Relaxed crystal structures

V3GaC2 (P63/mmc), relaxed in r2SCAN:
{"group": "P6_3/mmc", "cell": {"a": 2.919, "c": 17.602}, "sites": [["V", "2a", 0, 0, 0], ["V", "4f", "1/3", "2/3", 0.1303], ["Ga", "2b", 0, 0, 0.25], ["C", "4f", "1/3", "2/3", 0.5701]]}

Hf3AlC2 (P63/mmc), relaxed in r2SCAN:
{"group": "P6_3/mmc", "cell": {"a": 3.282, "c": 19.615}, "sites": [["Hf", "2a", 0, 0, 0], ["Hf", "4f", "1/3", "2/3", 0.1307], ["Al", "2b", 0, 0, 0.25], ["C", "4f", "1/3", "2/3", 0.5706]]}

Sc3HfC2 (R-3m), relaxed in r2SCAN:
{"group": "R-3m", "cell": {"a": 6.61, "c": 16.393}, "sites": [["Sc", "18h", 0.1583, -0.1583, 0.0828], ["Hf", "6c", 0, 0, 0.2376], ["C", "3a", 0, 0, 0], ["C", "9d", 0.5, 0, 0.5]]}

Hf3SnC2 (P63/mmc), relaxed in r2SCAN:
{"group": "P6_3/mmc", "cell": {"a": 3.325, "c": 19.689}, "sites": [["Hf", "2a", 0, 0, 0], ["Hf", "4f", "1/3", "2/3", 0.1284], ["Sn", "2b", 0, 0, 0.25], ["C", "4f", "1/3", "2/3", 0.5698]]}

Th3C2As (P63/mmc), relaxed in r2SCAN:
{"group": "P6_3/mmc", "cell": {"a": 3.902, "c": 20.077}, "sites": [["Th", "2a", 0, 0, 0], ["Th", "4f", "1/3", "2/3", 0.1481], ["As", "2b", 0, 0, 0.25], ["C", "4f", "1/3", "2/3", 0.58]]}

Th3C2As (P-3m1), relaxed in r2SCAN:
{"group": "P-3m1", "cell": {"a": 3.904, "c": 9.944}, "sites": [["Th", "1a", 0, 0, 0], ["Th", "2d", "1/3", "2/3", 0.7005], ["As", "1b", 0, 0, 0.5], ["C", "2d", "1/3", "2/3", 0.1606]]}

Th3C2As (Fddd), relaxed in r2SCAN:
{"group": "Fddd", "origin": 2, "cell": {"a": 7.972, "b": 11.215, "c": 23.682}, "sites": [["Th", "16e", 0.8964, 0.125, 0.125], ["Th", "32h", 0.611, 0.3885, 0.047], ["As", "16g", 0.125, 0.125, 0.7095], ["C", "16g", 0.125, 0.125, 0.0442], ["C", "16g", 0.125, 0.125, 0.8783]]}

YTh3C2 (R3m), relaxed in PBEsol:
{"group": "R3m", "cell": {"a": 3.588, "c": 37.371}, "sites": [["Th", "3a", 0, 0, 0.1272], ["Th", "3a", 0, 0, 0.3705], ["Th", "3a", 0, 0, 0.6258], ["Y", "3a", 0, 0, 0.8678], ["C", "3a", 0, 0, -0.002], ["C", "3a", 0, 0, 0.4989]]}

Th3GeC2 (P63/mmc), relaxed in PBEsol:
{"group": "P6_3/mmc", "cell": {"a": 3.744, "c": 21.231}, "sites": [["Th", "2a", 0, 0, 0], ["Th", "4f", "1/3", "2/3", 0.1398], ["Ge", "2b", 0, 0, 0.25], ["C", "4f", "1/3", "2/3", 0.577]]}

Th3C2As (P-3m1), relaxed in PBEsol:
{"group": "P-3m1", "cell": {"a": 3.855, "c": 9.864}, "sites": [["Th", "1a", 0, 0, 0], ["Th", "2d", "1/3", "2/3", 0.701], ["As", "1b", 0, 0, 0.5], ["C", "2d", "1/3", "2/3", 0.1599]]}

Sc3TaC2 (R-3m), relaxed in r2SCAN:
{"group": "R-3m", "cell": {"a": 3.235, "c": 32.15}, "sites": [["Ta", "3a", 0, 0, 0], ["Sc", "3b", 0, 0, 0.5], ["Sc", "6c", 0, 0, 0.2553], ["C", "6c", 0, 0, 0.3729]]}

Sc3TaC2 (R-3m), relaxed in r2SCAN:
{"group": "R-3m", "cell": {"a": 6.452, "c": 16.279}, "sites": [["Sc", "18h", 0.1621, -0.1621, 0.0798], ["Ta", "6c", 0, 0, 0.2308], ["C", "3a", 0, 0, 0], ["C", "9d", 0.5, 0, 0.5]]}

Hf3C2As (P63/mmc), relaxed in PBEsol:
{"group": "P6_3/mmc", "cell": {"a": 3.35, "c": 17.699}, "sites": [["Hf", "2a", 0, 0, 0], ["Hf", "4f", "1/3", "2/3", 0.1422], ["As", "2b", 0, 0, 0.25], ["C", "4f", "1/3", "2/3", 0.5764]]}

Th3C2Te (P-3m1), relaxed in PBEsol:
{"group": "P-3m1", "cell": {"a": 3.839, "c": 10.467}, "sites": [["Th", "1a", 0, 0, 0], ["Th", "2d", "1/3", "2/3", 0.7257], ["Te", "1b", 0, 0, 0.5], ["C", "2d", "1/3", "2/3", 0.155]]}

Ti3IrC2 (P63/mmc), relaxed in r2SCAN:
{"group": "P6_3/mmc", "cell": {"a": 3.012, "c": 18.135}, "sites": [["Ti", "2a", 0, 0, 0], ["Ti", "4f", "1/3", "2/3", 0.1348], ["Ir", "2b", 0, 0, 0.25], ["C", "4f", "1/3", "2/3", 0.5715]]}
